Relaxed surfaces of TiMgDy2O6 (Pm)

Miller indices refer to the conventional cell with roughly a = 6.0 Å, b = 3.5 Å, c = 6.3 Å, beta = 109.0°. A slab's termination, or an adsorbate's site, needn't be the most stable one. Unless it was free, the lattice is the bulk crystal's, which may come from another functional.

A (100) slab (12 Dy, 6 Mg, 36 O and 6 Ti atoms), relaxed in r2SCAN with the first 26 atoms held:
60
Lattice="6.338 0 0 0 7.0176 0 0 0 31.1053" pbc="T T F"
O 4.566 0 11.878
O 0.351 1.754 11.932
O 4.566 3.509 11.878
O 0.351 5.263 11.932
O 2.802 1.754 13.421
O 2.802 5.263 13.421
Mg 0.945 1.754 14.119
Mg 0.945 5.263 14.119
Dy 3.982 0 14.171
Dy 3.982 3.509 14.171
O 5.404 1.754 14.718
O 5.404 5.263 14.718
O 1.508 0 15.173
O 1.508 3.509 15.173
O 3.862 0 16.428
O 3.862 3.509 16.428
Ti 1.951 0 16.921
Ti 1.951 3.509 16.921
Dy 5.095 1.754 16.996
Dy 5.095 5.263 16.996
O 0.172 0 17.629
O 0.172 3.509 17.629
O 2.294 1.754 17.684
O 2.294 5.263 17.684
O 4.746 1.754 19.173
O 4.746 5.263 19.173
O 0.767 1.754 7.685
O 0.767 5.263 7.686
Dy 1.858 0 8.406
Dy 1.858 3.509 8.406
Mg 5.372 1.754 8.568
Mg 5.372 5.263 8.569
O 3.439 1.754 8.833
O 3.439 5.263 8.834
O 5.887 0 9.492
O 5.887 3.509 9.492
O 1.914 0 10.635
O 1.914 3.509 10.635
Ti 6.335 0 11.237
Ti 6.335 3.509 11.237
Dy 3.119 1.754 11.253
Dy 3.119 5.263 11.253
Mg 2.822 1.754 19.918
Mg 2.917 5.263 19.885
Dy 5.83 3.522 20.032
Dy 5.83 7.004 20.032
O 1.047 5.263 20.475
O 0.878 1.754 20.605
O 3.454 0.047 20.8
O 3.454 3.461 20.8
O 5.74 3.749 22.274
O 5.74 6.778 22.274
Ti 3.751 0.051 22.615
Ti 3.751 3.458 22.615
Dy 1.068 5.263 22.646
Dy 0.416 1.754 22.789
O 3.553 5.263 23.057
O 1.991 0.256 23.211
O 4.391 1.754 23.235
O 1.991 3.253 23.211

A (11-1) slab (16 Dy, 8 Mg, 48 O and 8 Ti atoms), relaxed in r2SCAN with the first 32 atoms held:
80
Lattice="7.2381 0 0 0.4578 12.2761 0 0 0 26.8559" pbc="T T F"
Dy 3.745 0.084 11.536
Dy 0.355 6.223 11.536
Ti 7.163 0.039 11.568
Dy 1.924 3.087 11.583
Mg 5.548 3.094 11.578
Ti 3.773 6.177 11.568
Mg 2.157 9.232 11.578
Dy 5.772 9.225 11.583
O 3.866 2.23 12.179
O 0.476 8.369 12.179
O 2.221 5.177 12.265
O 6.069 11.315 12.265
O 0.323 0.438 13.428
O 4.171 6.576 13.428
O 6.043 3.204 13.639
O 2.653 9.342 13.639
O 7.164 6.026 13.811
O 3.774 12.164 13.811
O 1.568 2.852 13.884
O 5.416 8.99 13.884
Ti 7.163 2.045 14.447
Dy 3.745 2.09 14.415
Dy 0.355 8.228 14.415
Ti 3.773 8.183 14.447
Dy 1.924 5.092 14.462
Mg 5.548 5.1 14.457
Mg 2.157 11.238 14.457
Dy 5.772 11.23 14.462
O 5.611 1.045 15.144
O 3.866 4.236 15.058
O 2.221 7.183 15.144
O 0.476 10.374 15.058
O 4.01 2.386 7.912
O 2.541 5.156 7.936
O 6.452 11.565 8.125
O 7.269 2.046 8.218
O 5.453 4.877 8.224
O 2.036 10.878 8.178
O 3.748 8.119 8.263
Dy 2.03 1.182 8.633
Mg 5.51 1.172 8.613
Ti 3.792 4.047 8.62
Dy 0.349 4.16 8.686
Mg 2.273 6.947 8.749
Dy 4.165 10.258 8.705
Dy 5.577 7.012 8.794
Ti 7.602 10.488 8.828
O 0.434 6.461 9.218
O 6.286 9.14 9.179
O 3.819 0.109 9.348
O 2.203 3.16 9.493
O 4.191 4.62 10.61
O 0.761 10.678 10.67
O 6.013 1.193 10.816
O 2.613 7.309 10.785
O 7.163 4.061 10.904
O 3.819 10.085 10.886
O 1.563 0.823 10.956
O 5.419 7.035 11.003
O 4.182 8.772 16.186
O 0.33 2.306 16.265
O 6.01 5.263 16.351
O 2.67 11.381 16.391
O 1.723 4.802 16.806
O 7.223 8.193 16.805
O 3.483 1.964 16.91
Mg 1.737 1.059 17.113
Dy 3.969 4.251 17.211
Ti 3.77 10.194 17.21
Dy 5.733 1.251 17.341
Dy 0.55 10.37 17.272
O 5.446 11.069 17.258
Ti 7.19 4.482 17.489
Mg 5.801 6.965 17.483
Dy 1.942 7.084 17.47
O 3.955 6.352 17.9
O 0.231 0.149 18.002
O 5.869 3.32 18.171
O 2.421 9.355 18.167
O 7.342 5.957 18.495

A (010) slab (12 Dy, 6 Mg, 36 O and 6 Ti atoms), relaxed in r2SCAN:
60
Lattice="7.2381 0 0 0.4578 10.0725 0 0 0 25.8664" pbc="T T F"
O 2.069 10.001 7.046
O 6.143 8.945 7.49
Dy 4.129 9.963 7.721
Ti 7.664 10.004 7.824
O 6.516 1.5 8.041
O 3.775 1.396 9.188
O 3.844 8.578 9.289
Mg 5.575 2.644 9.414
O 0.596 6.567 9.389
Dy 6.053 7.699 9.406
Dy 2.008 2.828 9.594
O 0.782 9.292 9.567
O 7.26 3.61 9.72
O 4.027 4.087 9.682
Mg 2.139 7.681 9.659
O 1.527 1.187 11.037
O 5.4 6.151 10.987
Dy 0.33 5.234 11.129
Dy 3.75 0.244 11.214
Ti 7.107 0.153 11.218
O 5.896 1.506 11.247
Ti 3.76 5.104 11.171
O 6.051 8.956 11.212
O 2.63 6.566 11.254
O 2.177 3.944 11.44
O 3.663 8.837 12.814
O 3.706 1.653 12.909
Mg 5.432 2.656 12.938
Dy 5.475 7.492 12.86
Mg 2.042 7.693 12.928
O 0.9 9.636 12.889
Dy 1.627 2.456 13.007
O 4.291 4.599 12.977
O 0.316 6.689 12.958
O 7.053 3.8 13.053
O 6.025 8.981 14.427
O 6.02 1.53 14.612
Ti 3.717 5.189 14.649
O 2.506 6.542 14.619
Ti 7.15 0.067 14.695
Dy 3.72 0.198 14.737
O 2.204 3.919 14.655
Dy 0.36 5.28 14.652
O 5.375 6.223 14.829
O 1.552 1.115 14.879
O 3.87 8.646 16.146
Mg 5.529 2.644 16.208
O 0.637 9.123 16.184
O 4.172 4.256 16.299
Dy 5.856 7.865 16.273
O 3.986 1.53 16.478
Dy 2.206 2.662 16.46
Mg 2.185 7.681 16.452
O 7.234 3.541 16.577
O 0.385 6.433 16.678
O 3.125 6.536 17.826
Ti 3.816 4.967 18.042
Dy 0.281 4.927 18.146
O 2.295 3.908 18.376
O 5.459 4.964 18.82

A (010) slab (6 Dy, 3 Mg, 18 O and 3 Ti atoms), relaxed in r2SCAN with the first 10 atoms held:
30
Lattice="6.071 0 0 -2.0291 6.0044 0 0 0 24.112" pbc="T T F"
O 0.02 1.877 11.179
Dy 2.006 3.164 11.179
O 4.105 4.001 11.179
O 2.163 5.829 11.179
Ti 3.961 5.969 11.179
Mg 3.013 0.021 12.933
O 2.979 1.993 12.933
Dy 5.039 3.014 12.933
O 0.918 4.043 12.933
O -1.278 5.888 12.933
O 1.444 0.959 7.024
O 4.076 4.088 7.614
Dy 2.23 2.882 7.686
Ti -1.679 5.907 7.969
O 4.931 0.779 8.398
O 1.009 3.971 9.031
Mg 3.216 0.053 9.425
O 2.971 2.058 9.442
Dy 5.05 2.987 9.462
O -0.886 5.801 9.631
O 4.038 4.028 14.574
Ti 5.936 0.026 14.717
O -0.054 1.978 14.737
O 2.1 5.815 14.656
Dy 1.983 3.172 14.877
O -1.237 5.776 16.238
Mg 2.852 0.062 16.267
O 3.236 1.979 16.356
Dy -1.089 3.333 16.353
O 0.921 4.11 16.522
